Relaxed crystal structures

CoTaO4 (P-421m), relaxed in r2SCAN:
{"group": "P-42_1m", "cell": {"a": 4.579, "c": 5.835}, "sites": [["Co", "2c", 0, 0.5, 0.1177], ["Ta", "2c", 0, 0.5, 0.647], ["O", "4e", 0.1903, 0.6903, 0.3681], ["O", "4e", 0.2078, 0.7078, 0.8768]]}
